Relaxed structures from a DFT study of Ni(Me-amd) adsorbed on Ni/Si-terminated NiSi(111)

They can include metastable forms and reference structures, such as a clean host or a free molecule. Learned potentials proposed many of the starting structures, and made any amorphous part.

A slab (C4H9N2Ni43Si48), relaxed in rev-vdW-DF2 with the first 51 atoms held:
106
Lattice="12.2077 0 0 -3.6401 9.4845 0 0 0 27.5" pbc="T T F"
Si 10.925 0.632 6
Si 5.643 3.794 6
Si 0.36 6.955 6
Ni 10.224 2.833 6.214
Ni 4.942 5.995 6.214
Ni -0.341 9.156 6.214
Si 5.426 0.475 6.349
Si 0.144 3.637 6.349
Si 7.069 6.798 6.349
Si 1.746 1.488 6.425
Si 8.671 4.65 6.425
Si 3.389 7.811 6.425
Ni 3.874 2.291 6.56
Ni -1.409 5.453 6.56
Ni 5.516 8.614 6.56
Si 8.455 1.331 6.774
Si 3.172 4.492 6.774
Si -2.11 7.654 6.774
Ni 6.365 2.25 7.511
Ni 1.083 5.412 7.511
Ni 8.008 8.573 7.511
Ni -0.119 1.743 7.78
Ni 6.806 4.905 7.78
Ni 1.523 8.066 7.78
Si 9.998 2.662 8.517
Si 4.716 5.824 8.517
Si -0.567 8.985 8.517
Ni 2.372 1.702 8.731
Ni 9.297 4.863 8.731
Ni 4.015 8.025 8.731
Si 6.102 0.357 8.942
Si 4.499 2.505 8.866
Si 0.82 3.518 8.942
Si -0.783 5.667 8.866
Si 7.745 6.68 8.942
Si 6.142 8.828 8.866
Ni 8.229 1.16 9.077
Ni 2.947 4.321 9.077
Ni -2.336 7.483 9.077
Si 0.603 0.2 9.291
Si 7.528 3.361 9.291
Si 2.246 6.522 9.291
Ni 10.721 1.119 10.028
Ni 5.438 4.28 10.028
Ni 0.156 7.441 10.028
Ni 4.236 0.612 10.296
Ni -1.046 3.773 10.296
Ni 5.879 6.934 10.296
Si 2.147 1.531 11.033
Si 9.072 4.692 11.033
Si 3.789 7.854 11.033
Ni 6.711 0.561 11.244
Ni 1.435 3.723 11.227
Ni 8.374 6.884 11.234
Si 8.859 1.334 11.414
Si 3.575 4.505 11.412
Si -1.691 7.696 11.439
Si 5.176 2.376 11.461
Si -0.112 5.537 11.474
Si 6.815 8.688 11.489
Ni 0.387 0.005 11.586
Ni 7.311 3.167 11.575
Ni 2.025 6.334 11.574
Si -0.315 2.221 11.784
Si 6.61 5.386 11.789
Si 1.303 8.543 11.776
Ni 9.777 3.125 12.53
Ni 4.494 6.296 12.533
Ni -0.793 9.475 12.644
Ni 3.323 2.631 12.801
Ni -1.993 5.753 12.839
Ni 4.925 8.931 12.854
Si 6.507 0.259 13.593
Si 1.273 3.462 13.619
Si 8.196 6.6 13.624
Ni 5.744 2.51 13.68
Ni 0.45 5.661 13.708
Ni 7.338 8.825 13.728
Si 7.877 3.182 13.931
Si 2.589 6.337 13.934
Ni 1.146 8.156 13.948
Si 9.5 1.232 14.033
Ni -0.515 1.854 13.97
Si 4.246 4.385 14.026
Ni 6.447 5.008 13.982
Si -1.061 7.517 14.012
Si -2.744 9.413 13.989
Si -1.096 4.059 14.24
Si 5.821 7.208 14.251
Si 4.244 0.962 14.479
Ni 2.085 1.644 14.718
H 6.579 0.688 16.138
N 4.494 0.815 16.3
N 2.266 1.336 16.587
H 0.279 1.926 16.826
C 5.8 0.527 16.895
C 3.413 0.955 17.115
H 2.238 8.968 17.243
C 1.081 1.485 17.431
H 6.015 1.21 17.731
H 0.719 0.511 17.805
H 1.268 2.152 18.288
C 3.57 0.671 18.583
H 0.558 9.27 18.744
H 2.603 0.501 19.063
H 4.059 1.517 19.093

A slab (C4H9N2Ni43Si48), relaxed in rev-vdW-DF2 with the first 51 atoms held:
106
Lattice="12.2077 0 0 -3.6401 9.4845 0 0 0 27.5" pbc="T T F"
Si 10.925 0.632 6
Si 5.643 3.794 6
Si 0.36 6.955 6
Ni 10.224 2.833 6.214
Ni 4.942 5.995 6.214
Ni -0.341 9.156 6.214
Si 5.426 0.475 6.349
Si 0.144 3.637 6.349
Si 7.069 6.798 6.349
Si 1.746 1.488 6.425
Si 8.671 4.65 6.425
Si 3.389 7.811 6.425
Ni 3.874 2.291 6.56
Ni -1.409 5.453 6.56
Ni 5.516 8.614 6.56
Si 8.455 1.331 6.774
Si 3.172 4.492 6.774
Si -2.11 7.654 6.774
Ni 6.365 2.25 7.511
Ni 1.083 5.412 7.511
Ni 8.008 8.573 7.511
Ni -0.119 1.743 7.78
Ni 6.806 4.905 7.78
Ni 1.523 8.066 7.78
Si 9.998 2.662 8.517
Si 4.716 5.824 8.517
Si -0.567 8.985 8.517
Ni 2.372 1.702 8.731
Ni 9.297 4.863 8.731
Ni 4.015 8.025 8.731
Si 6.102 0.357 8.942
Si 4.499 2.505 8.866
Si 0.82 3.518 8.942
Si -0.783 5.667 8.866
Si 7.745 6.68 8.942
Si 6.142 8.828 8.866
Ni 8.229 1.16 9.077
Ni 2.947 4.321 9.077
Ni -2.336 7.483 9.077
Si 0.603 0.2 9.291
Si 7.528 3.361 9.291
Si 2.246 6.522 9.291
Ni 10.721 1.119 10.028
Ni 5.438 4.28 10.028
Ni 0.156 7.441 10.028
Ni 4.236 0.612 10.296
Ni -1.046 3.773 10.296
Ni 5.879 6.934 10.296
Si 2.147 1.531 11.033
Si 9.072 4.692 11.033
Si 3.789 7.854 11.033
Ni 1.444 3.713 11.221
Ni 8.377 6.879 11.224
Ni 6.706 0.56 11.262
Si 8.857 1.346 11.424
Si 3.576 4.505 11.419
Si -1.687 7.688 11.438
Si 5.168 2.385 11.454
Si -0.116 5.527 11.496
Si 6.829 8.691 11.48
Ni 0.397 0.008 11.581
Ni 7.318 3.176 11.57
Ni 2.022 6.325 11.572
Si 1.291 8.523 11.744
Si -0.318 2.227 11.798
Si 6.605 5.394 11.791
Ni 4.484 6.301 12.539
Ni 9.763 3.142 12.562
Ni 2.826 0.001 12.659
Ni 4.935 8.916 12.825
Ni 3.28 2.629 12.865
Ni -2.004 5.784 12.857
Si 6.502 0.176 13.591
Ni 5.737 2.6 13.634
Si 1.248 3.453 13.615
Si 8.194 6.655 13.624
Ni 0.439 5.684 13.724
Ni 7.347 8.87 13.715
Si 7.878 3.317 13.922
Si 2.578 6.381 13.936
Ni 1.116 8.155 13.917
Si 0.892 0.092 13.95
Ni -0.544 1.893 13.998
Si 4.221 4.415 14.024
Ni 6.417 5.078 13.984
Si -1.09 7.55 14.034
Si 9.48 1.221 14.071
Si 4.275 0.984 14.247
Si -1.105 4.094 14.263
Si 5.825 7.261 14.263
Ni 7.498 1.43 15.137
H 2.445 2.16 16.001
N 4.208 1.033 16.055
N 6.471 0.603 16.581
C 2.922 1.416 16.655
H 2.225 0.564 16.752
C 5.19 0.529 16.879
H 8.438 0.105 17.12
H 3.638 8.263 17.341
C 3.774 9.354 17.438
H 3.071 1.88 17.64
C 1.11 9.31 18.14
H 1.565 8.309 18.169
H 0.025 9.186 18.185
H 7.315 0.148 18.5
H 5.082 0.359 19.044

A slab (C4H9N2Ni43Si48), relaxed in rev-vdW-DF2 with the first 51 atoms held:
106
Lattice="12.2077 0 0 -3.6401 9.4845 0 0 0 27.5" pbc="T T F"
Si 10.925 0.632 6
Si 5.643 3.794 6
Si 0.36 6.955 6
Ni 10.224 2.833 6.214
Ni 4.942 5.995 6.214
Ni -0.341 9.156 6.214
Si 5.426 0.475 6.349
Si 0.144 3.637 6.349
Si 7.069 6.798 6.349
Si 1.746 1.488 6.425
Si 8.671 4.65 6.425
Si 3.389 7.811 6.425
Ni 3.874 2.291 6.56
Ni -1.409 5.453 6.56
Ni 5.516 8.614 6.56
Si 8.455 1.331 6.774
Si 3.172 4.492 6.774
Si -2.11 7.654 6.774
Ni 6.365 2.25 7.511
Ni 1.083 5.412 7.511
Ni 8.008 8.573 7.511
Ni -0.119 1.743 7.78
Ni 6.806 4.905 7.78
Ni 1.523 8.066 7.78
Si 9.998 2.662 8.517
Si 4.716 5.824 8.517
Si -0.567 8.985 8.517
Ni 2.372 1.702 8.731
Ni 9.297 4.863 8.731
Ni 4.015 8.025 8.731
Si 6.102 0.357 8.942
Si 4.499 2.505 8.866
Si 0.82 3.518 8.942
Si -0.783 5.667 8.866
Si 7.745 6.68 8.942
Si 6.142 8.828 8.866
Ni 8.229 1.16 9.077
Ni 2.947 4.321 9.077
Ni -2.336 7.483 9.077
Si 0.603 0.2 9.291
Si 7.528 3.361 9.291
Si 2.246 6.522 9.291
Ni 10.721 1.119 10.028
Ni 5.438 4.28 10.028
Ni 0.156 7.441 10.028
Ni 4.236 0.612 10.296
Ni -1.046 3.773 10.296
Ni 5.879 6.934 10.296
Si 2.147 1.531 11.033
Si 9.072 4.692 11.033
Si 3.789 7.854 11.033
Ni 6.711 0.561 11.243
Ni 1.435 3.723 11.227
Ni 8.374 6.884 11.234
Si 8.858 1.334 11.414
Si 3.575 4.505 11.412
Si -1.691 7.696 11.439
Si 5.176 2.376 11.461
Si -0.112 5.537 11.475
Si 6.815 8.688 11.489
Ni 0.387 0.005 11.586
Ni 7.311 3.167 11.575
Ni 2.025 6.335 11.574
Si -0.315 2.222 11.784
Si 6.61 5.386 11.789
Si 1.302 8.543 11.777
Ni 9.778 3.125 12.53
Ni 4.494 6.296 12.533
Ni -0.794 9.476 12.645
Ni 3.323 2.631 12.801
Ni -1.993 5.754 12.839
Ni 4.924 8.932 12.854
Si 6.507 0.26 13.593
Si 1.274 3.461 13.62
Si 8.196 6.601 13.624
Ni 5.744 2.511 13.679
Ni 0.45 5.662 13.708
Ni 7.338 8.826 13.729
Si 7.877 3.182 13.931
Si 2.589 6.338 13.934
Ni 1.145 8.157 13.949
Si 9.5 1.232 14.033
Ni -0.515 1.854 13.97
Si 4.246 4.385 14.026
Ni 6.447 5.009 13.982
Si -1.06 7.517 14.013
Si -2.745 9.413 13.991
Si -1.096 4.059 14.24
Si 5.821 7.208 14.251
Si 4.245 0.963 14.481
Ni 2.087 1.643 14.718
H 6.583 0.684 16.13
N 4.5 0.836 16.303
N 2.272 1.359 16.59
H 0.281 1.936 16.821
C 5.808 0.554 16.897
C 3.423 0.993 17.12
H 2.239 9.005 17.274
C 1.093 1.53 17.437
H 6.036 1.259 17.711
H 0.745 0.57 17.856
H 1.28 2.236 18.263
C 3.592 0.748 18.594
H 0.566 9.34 18.773
H 2.628 0.611 19.091
H 4.104 1.599 19.072

A slab (C4H9N2Ni43Si48), relaxed in rev-vdW-DF2 with the first 51 atoms held:
106
Lattice="12.2077 0 0 -3.6401 9.4845 0 0 0 27.5" pbc="T T F"
Si 10.925 0.632 6
Si 5.643 3.794 6
Si 0.36 6.955 6
Ni 10.224 2.833 6.214
Ni 4.942 5.995 6.214
Ni -0.341 9.156 6.214
Si 5.426 0.475 6.349
Si 0.144 3.637 6.349
Si 7.069 6.798 6.349
Si 1.746 1.488 6.425
Si 8.671 4.65 6.425
Si 3.389 7.811 6.425
Ni 3.874 2.291 6.56
Ni -1.409 5.453 6.56
Ni 5.516 8.614 6.56
Si 8.455 1.331 6.774
Si 3.172 4.492 6.774
Si -2.11 7.654 6.774
Ni 6.365 2.25 7.511
Ni 1.083 5.412 7.511
Ni 8.008 8.573 7.511
Ni -0.119 1.743 7.78
Ni 6.806 4.905 7.78
Ni 1.523 8.066 7.78
Si 9.998 2.662 8.517
Si 4.716 5.824 8.517
Si -0.567 8.985 8.517
Ni 2.372 1.702 8.731
Ni 9.297 4.863 8.731
Ni 4.015 8.025 8.731
Si 6.102 0.357 8.942
Si 4.499 2.505 8.866
Si 0.82 3.518 8.942
Si -0.783 5.667 8.866
Si 7.745 6.68 8.942
Si 6.142 8.828 8.866
Ni 8.229 1.16 9.077
Ni 2.947 4.321 9.077
Ni -2.336 7.483 9.077
Si 0.603 0.2 9.291
Si 7.528 3.361 9.291
Si 2.246 6.522 9.291
Ni 10.721 1.119 10.028
Ni 5.438 4.28 10.028
Ni 0.156 7.441 10.028
Ni 4.236 0.612 10.296
Ni -1.046 3.773 10.296
Ni 5.879 6.934 10.296
Si 2.147 1.531 11.033
Si 9.072 4.692 11.033
Si 3.789 7.854 11.033
Ni 6.724 0.565 11.203
Ni 1.446 3.721 11.225
Ni 8.352 6.883 11.265
Si 8.857 1.368 11.394
Si 3.587 4.539 11.437
Si -1.707 7.661 11.413
Si 6.823 8.708 11.423
Si 5.173 2.377 11.498
Si -0.103 5.528 11.489
Ni 0.398 0.012 11.574
Ni 7.305 3.17 11.565
Ni 2.03 6.338 11.595
Si -0.33 2.23 11.787
Si 6.567 5.385 11.803
Si 1.329 8.55 11.78
Ni -0.773 9.46 12.526
Ni 4.443 6.353 12.646
Ni 9.701 3.091 12.669
Ni 3.287 2.591 12.845
Ni -1.991 5.767 12.844
Ni 4.977 8.983 12.754
Si 6.566 0.372 13.561
Si 1.256 3.404 13.612
Ni 7.451 8.768 13.617
Ni 0.433 5.674 13.73
Si 8.177 6.521 13.651
Ni 5.716 2.544 13.755
Si 0.978 0.05 13.937
Si 7.805 3.374 13.891
Ni -0.526 1.808 13.955
Si 4.168 4.375 14.036
Ni 6.345 5.075 13.996
Si -1.049 7.566 14.017
Ni 1.149 8.194 13.967
Si 2.557 6.308 14.054
Si -1.069 4.05 14.212
Si 4.178 0.906 14.263
Si 9.548 0.914 14.287
Si 5.859 7.312 14.309
Ni 3.798 8.094 14.728
N 9.151 0.96 16.07
H 11.126 1.581 16.41
N 3.702 8.974 16.429
C 8.027 0.56 16.762
C 10.131 1.725 16.86
H 9.931 2.811 16.866
H 2.247 7.583 16.998
H 1.694 9.264 17.097
C 2.558 8.598 17.267
C 7.587 1.406 17.935
H 10.17 1.351 17.893
H 6.492 1.499 17.932
H 8.01 2.414 17.877
H 2.821 8.614 18.336
H 7.878 0.963 18.901

A slab (C4H9N2Ni43Si48), relaxed in rev-vdW-DF2 with the first 51 atoms held:
106
Lattice="12.2077 0 0 -3.6401 9.4845 0 0 0 27.5" pbc="T T F"
Si 10.925 0.632 6
Si 5.643 3.794 6
Si 0.36 6.955 6
Ni 10.224 2.833 6.214
Ni 4.942 5.995 6.214
Ni -0.341 9.156 6.214
Si 5.426 0.475 6.349
Si 0.144 3.637 6.349
Si 7.069 6.798 6.349
Si 1.746 1.488 6.425
Si 8.671 4.65 6.425
Si 3.389 7.811 6.425
Ni 3.874 2.291 6.56
Ni -1.409 5.453 6.56
Ni 5.516 8.614 6.56
Si 8.455 1.331 6.774
Si 3.172 4.492 6.774
Si -2.11 7.654 6.774
Ni 6.365 2.25 7.511
Ni 1.083 5.412 7.511
Ni 8.008 8.573 7.511
Ni -0.119 1.743 7.78
Ni 6.806 4.905 7.78
Ni 1.523 8.066 7.78
Si 9.998 2.662 8.517
Si 4.716 5.824 8.517
Si -0.567 8.985 8.517
Ni 2.372 1.702 8.731
Ni 9.297 4.863 8.731
Ni 4.015 8.025 8.731
Si 6.102 0.357 8.942
Si 4.499 2.505 8.866
Si 0.82 3.518 8.942
Si -0.783 5.667 8.866
Si 7.745 6.68 8.942
Si 6.142 8.828 8.866
Ni 8.229 1.16 9.077
Ni 2.947 4.321 9.077
Ni -2.336 7.483 9.077
Si 0.603 0.2 9.291
Si 7.528 3.361 9.291
Si 2.246 6.522 9.291
Ni 10.721 1.119 10.028
Ni 5.438 4.28 10.028
Ni 0.156 7.441 10.028
Ni 4.236 0.612 10.296
Ni -1.046 3.773 10.296
Ni 5.879 6.934 10.296
Si 2.147 1.531 11.033
Si 9.072 4.692 11.033
Si 3.789 7.854 11.033
Ni 6.718 0.559 11.249
Ni 1.439 3.726 11.214
Ni 8.377 6.889 11.24
Si 8.855 1.331 11.408
Si 3.572 4.51 11.408
Si -1.699 7.702 11.442
Si 5.181 2.372 11.47
Si -0.108 5.537 11.474
Si 6.835 8.689 11.482
Ni 0.397 0.013 11.563
Ni 7.315 3.17 11.578
Ni 2.02 6.344 11.578
Si -0.305 2.213 11.785
Si 6.608 5.386 11.784
Si 1.297 8.558 11.793
Ni 9.788 3.113 12.516
Ni 4.492 6.294 12.535
Ni -0.815 9.48 12.619
Ni 3.31 2.62 12.796
Ni -1.986 5.726 12.826
Ni 4.95 8.924 12.847
Si 6.547 0.238 13.646
Si 1.284 3.47 13.608
Si 8.213 6.604 13.611
Ni 5.759 2.492 13.697
Ni 0.429 5.663 13.722
Ni 7.372 8.817 13.731
Si 7.9 3.173 13.933
Si 2.576 6.318 13.939
Si 9.547 1.223 14.016
Ni -0.447 1.792 13.961
Si 4.252 4.391 14.02
Ni 6.462 5.001 13.975
Si -1.075 7.533 13.97
Ni 1.155 8.157 13.966
Si -1.082 4.012 14.237
Si 5.841 7.205 14.235
Si 4.204 0.922 14.283
Si -2.795 9.218 14.59
Ni 2.106 1.615 14.717
H 8.742 7.018 16.29
N -2.862 9.015 16.423
N 1.822 1.563 16.586
H 2.826 3.392 16.651
C 8.767 7.825 17.036
C 1.216 0.557 17.187
C 2.325 2.705 17.344
H 7.729 7.991 17.375
H 1.509 3.266 17.833
H -2.834 7.472 17.883
H 3.063 2.4 18.105
C 1.003 0.511 18.674
H -0.007 0.15 18.91
H 1.136 1.496 19.131
H -1.921 9.303 19.144
